Relaxed point defects in BiGeTe3 (R-3)

Each is one defect in a periodic cell, named by the atoms that it adds and removes. Nearby atoms may have rearranged, and its site needn't be the most stable one. Unless it was free, the lattice is the bulk crystal's, which may come from another functional.

One Ge vacancy (Bi14Ge13Te42), relaxed in r2SCAN+rVV10:
69
Lattice="3.6801 10.6236 -7.227 -7.3603 8.4989 7.227 11.0404 2.1247 7.227" pbc="T T T"
Te 1.232 6.402 -2.093
Te 8.561 10.614 -2.093
Te 1.248 14.855 -2.093
Te 4.937 8.516 -2.048
Te 1.227 10.588 -2.048
Te 4.876 12.766 -2.048
Ge 3.684 6.378 -1.269
Ge 0.001 12.743 -1.269
Ge 7.355 12.75 -1.269
Bi 3.68 10.624 -0.063
Bi 0 4.176 -0.03
Bi 0.001 8.456 -0.04
Bi 7.397 8.521 -0.04
Bi 11.104 10.661 -0.03
Bi 3.642 14.894 -0.04
Bi -0.064 17.034 -0.03
Ge 3.67 6.361 1.162
Ge 7.377 12.746 1.162
Ge -0.006 12.764 1.162
Te -1.111 1.94 1.726
Te 13.596 10.816 1.726
Te -1.444 19.115 1.726
Te 2.427 4.243 2.005
Te -1.219 6.383 2.024
Te 6.129 6.385 1.985
Te 2.451 8.505 1.968
Te 9.802 8.501 2.024
Te -1.215 10.622 1.985
Te 6.13 10.618 1.968
Te 2.46 12.748 1.968
Te 9.833 12.729 2.005
Te -1.219 14.899 2.005
Te 6.126 14.864 1.985
Te 2.457 16.986 2.024
Te 4.898 4.263 5.167
Te 1.235 6.383 5.211
Te 8.578 6.351 5.185
Te -2.469 8.518 5.185
Te 4.898 8.5 5.226
Te 1.232 10.631 5.226
Te 8.575 10.627 5.211
Te -2.437 12.75 5.167
Te 4.91 12.74 5.226
Te 1.23 14.861 5.211
Te 8.58 14.858 5.167
Te 4.931 17.002 5.185
Te 8.804 2.134 5.459
Te -6.234 10.431 5.459
Te 8.47 19.305 5.459
Ge -0.014 8.503 6.031
Ge 7.364 8.485 6.031
Ge 3.691 14.883 6.031
Bi 7.423 4.213 7.217
Bi 3.715 6.353 7.235
Bi -3.743 10.587 7.217
Bi -0.036 12.729 7.235
Bi 7.361 12.789 7.235
Bi 7.36 17.07 7.217
Bi 3.68 10.624 7.258
Ge 0.003 8.499 8.462
Ge 7.359 8.502 8.462
Ge 3.678 14.87 8.462
Te 2.481 8.48 9.244
Te 6.136 10.657 9.244
Te 2.423 12.733 9.244
Te 6.114 6.389 9.286
Te -1.204 10.634 9.286
Te 6.131 14.849 9.286
Ge 3.68 10.624 14.43
